Relaxed surfaces of Hg3Zr6Os4 (I4/mmm)

Miller indices refer to the conventional cell with roughly a = 3.2 Å, c = 48.3 Å. A slab's termination, or an adsorbate's site, needn't be the most stable one. Unless it was free, the lattice is the bulk crystal's, which may come from another functional.

A (001) slab (3 Hg, 4 Os and 6 Zr atoms), relaxed in r2SCAN:
13
Lattice="3.2228 0 0 0 3.2228 0 0 0 36.8742" pbc="T T F"
Hg 0 0 7.594
Zr 1.611 1.611 9.682
Os 0 0 11.33
Zr 1.611 1.611 13.01
Os 0 0 14.68
Zr 1.611 1.611 16.324
Hg 0 0 18.437
Zr 1.611 1.611 20.55
Os 0 0 22.194
Zr 1.611 1.611 23.864
Os 0 0 25.544
Zr 1.611 1.611 27.192
Hg 0 0 29.281

A (001) slab with H added as an adsorbate (1 H, 12 Hg, 16 Os and 24 Zr atoms), relaxed in r2SCAN with the first 28 atoms held:
53
Lattice="6.4457 0 0 0 6.4457 0 0 0 36.8742" pbc="T T F"
Hg 0 0 6.344
Hg 3.223 0 6.344
Hg 0 3.223 6.344
Hg 3.223 3.223 6.344
Zr 1.611 1.611 8.432
Zr 4.834 1.611 8.432
Zr 1.611 4.834 8.432
Zr 4.834 4.834 8.432
Os 0 0 10.08
Os 3.223 0 10.08
Os 0 3.223 10.08
Os 3.223 3.223 10.08
Zr 1.611 1.611 11.76
Zr 4.834 1.611 11.76
Zr 1.611 4.834 11.76
Zr 4.834 4.834 11.76
Os 0 0 13.43
Os 3.223 0 13.43
Os 0 3.223 13.43
Os 3.223 3.223 13.43
Zr 1.611 1.611 15.074
Zr 4.834 1.611 15.074
Zr 1.611 4.834 15.074
Zr 4.834 4.834 15.074
Hg 0 0 17.187
Hg 3.223 0 17.187
Hg 0 3.223 17.187
Hg 3.223 3.223 17.187
Zr 1.611 1.61 19.311
Zr 4.834 1.611 19.318
Zr 1.611 4.836 19.311
Zr 4.834 4.835 19.318
Os 3.225 0 20.955
Os 6.444 0 20.955
Os 3.226 3.223 20.956
Os 6.443 3.223 20.956
Zr 1.611 1.616 22.614
Zr 4.834 1.615 22.64
Zr 1.611 4.83 22.614
Zr 4.834 4.831 22.64
Os 3.227 0 24.294
Os 6.442 0 24.294
Os 0 3.223 24.322
Os 3.223 3.223 24.322
Zr 1.611 1.607 25.897
Zr 1.611 4.839 25.897
Zr 4.834 1.553 26.015
Zr 4.834 4.892 26.015
Hg 0.007 3.223 28.036
Hg 3.216 3.223 28.036
Hg 0.041 0 28.192
Hg 3.182 0 28.192
H 1.611 0 29.359

A (001) slab with H added as an adsorbate (1 H, 12 Hg, 16 Os and 24 Zr atoms), relaxed in r2SCAN with the first 28 atoms held:
53
Lattice="6.4457 0 0 0 6.4457 0 0 0 36.8742" pbc="T T F"
Hg 0 0 6.344
Hg 3.223 0 6.344
Hg 0 3.223 6.344
Hg 3.223 3.223 6.344
Zr 1.611 1.611 8.432
Zr 4.834 1.611 8.432
Zr 1.611 4.834 8.432
Zr 4.834 4.834 8.432
Os 0 0 10.08
Os 3.223 0 10.08
Os 0 3.223 10.08
Os 3.223 3.223 10.08
Zr 1.611 1.611 11.76
Zr 4.834 1.611 11.76
Zr 1.611 4.834 11.76
Zr 4.834 4.834 11.76
Os 0 0 13.43
Os 3.223 0 13.43
Os 0 3.223 13.43
Os 3.223 3.223 13.43
Zr 1.611 1.611 15.074
Zr 4.834 1.611 15.074
Zr 1.611 4.834 15.074
Zr 4.834 4.834 15.074
Hg 0 0 17.187
Hg 3.223 0 17.187
Hg 0 3.223 17.187
Hg 3.223 3.223 17.187
Zr 1.61 1.611 19.308
Zr 4.835 1.611 19.308
Zr 1.61 4.836 19.308
Zr 4.836 4.837 19.308
Os 0 0.001 20.945
Os 3.223 0.001 20.947
Os 0 3.224 20.947
Os 3.223 3.224 20.944
Zr 1.616 1.618 22.619
Zr 4.829 1.618 22.619
Zr 1.617 4.83 22.619
Zr 4.83 4.831 22.619
Os 0 0.002 24.265
Os 3.223 0.001 24.305
Os 0 3.224 24.305
Os 3.223 3.224 24.319
Zr 1.579 1.581 25.947
Zr 4.865 1.582 25.949
Zr 1.58 4.867 25.949
Zr 4.868 4.87 25.95
Hg 3.221 3.223 28.031
Hg 3.222 0 28.071
Hg 6.444 3.224 28.071
Hg 6.436 6.434 28.39
H 0.015 0.018 30.094

A (001) slab with H added as an adsorbate (1 H, 12 Hg, 16 Os and 24 Zr atoms), relaxed in r2SCAN with the first 28 atoms held:
53
Lattice="6.4457 0 0 0 6.4457 0 0 0 36.8742" pbc="T T F"
Hg 0 0 6.344
Hg 3.223 0 6.344
Hg 0 3.223 6.344
Hg 3.223 3.223 6.344
Zr 1.611 1.611 8.432
Zr 4.834 1.611 8.432
Zr 1.611 4.834 8.432
Zr 4.834 4.834 8.432
Os 0 0 10.08
Os 3.223 0 10.08
Os 0 3.223 10.08
Os 3.223 3.223 10.08
Zr 1.611 1.611 11.76
Zr 4.834 1.611 11.76
Zr 1.611 4.834 11.76
Zr 4.834 4.834 11.76
Os 0 0 13.43
Os 3.223 0 13.43
Os 0 3.223 13.43
Os 3.223 3.223 13.43
Zr 1.611 1.611 15.074
Zr 4.834 1.611 15.074
Zr 1.611 4.834 15.074
Zr 4.834 4.834 15.074
Hg 0 0 17.187
Hg 3.223 0 17.187
Hg 0 3.223 17.187
Hg 3.223 3.223 17.187
Zr 1.61 1.611 19.313
Zr 4.833 1.611 19.308
Zr 1.616 4.834 19.308
Zr 4.839 4.834 19.311
Os 0.007 0.001 20.949
Os 3.228 0.001 20.95
Os 0.007 3.221 20.949
Os 3.228 3.222 20.95
Zr 1.614 1.611 22.632
Zr 4.837 1.611 22.619
Zr 1.625 4.834 22.619
Zr 4.849 4.834 22.619
Os 0.01 0.002 24.295
Os 3.228 0.003 24.293
Os 0.01 3.221 24.295
Os 3.228 3.22 24.293
Zr 4.783 1.611 25.909
Zr 1.649 4.834 25.91
Zr 4.871 4.834 25.943
Zr 1.586 1.611 26.039
Hg 3.286 3.252 28.021
Hg 6.39 3.329 28.002
Hg 6.39 6.339 28.002
Hg 3.286 6.417 28.021
H 0.989 1.611 28.227

A (001) slab (12 Hg, 16 Os and 24 Zr atoms), relaxed in r2SCAN with the first 28 atoms held:
52
Lattice="6.4457 0 0 0 6.4457 0 0 0 36.8742" pbc="T T F"
Hg 0 0 6.344
Hg 3.223 0 6.344
Hg 0 3.223 6.344
Hg 3.223 3.223 6.344
Zr 1.611 1.611 8.432
Zr 4.834 1.611 8.432
Zr 1.611 4.834 8.432
Zr 4.834 4.834 8.432
Os 0 0 10.08
Os 3.223 0 10.08
Os 0 3.223 10.08
Os 3.223 3.223 10.08
Zr 1.611 1.611 11.76
Zr 4.834 1.611 11.76
Zr 1.611 4.834 11.76
Zr 4.834 4.834 11.76
Os 0 0 13.43
Os 3.223 0 13.43
Os 0 3.223 13.43
Os 3.223 3.223 13.43
Zr 1.611 1.611 15.074
Zr 4.834 1.611 15.074
Zr 1.611 4.834 15.074
Zr 4.834 4.834 15.074
Hg 0 0 17.187
Hg 3.223 0 17.187
Hg 0 3.223 17.187
Hg 3.223 3.223 17.187
Zr 1.611 1.611 19.32
Zr 4.834 1.611 19.32
Zr 1.611 4.834 19.32
Zr 4.834 4.834 19.321
Os 0 -0.001 20.963
Os 3.222 -0.001 20.963
Os 0 3.222 20.963
Os 3.223 3.222 20.964
Zr 1.611 1.611 22.639
Zr 4.833 1.611 22.639
Zr 1.611 4.833 22.64
Zr 4.833 4.833 22.64
Os 3.222 3.222 24.32
Os 6.445 3.222 24.317
Os 3.222 6.444 24.317
Os 6.445 6.445 24.317
Zr 1.608 1.608 25.969
Zr 4.835 1.608 25.97
Zr 1.608 4.834 25.97
Zr 4.835 4.835 25.97
Hg 3.22 0.001 28.065
Hg 0 3.219 28.066
Hg 3.222 3.222 28.067
Hg 6.444 6.443 28.07
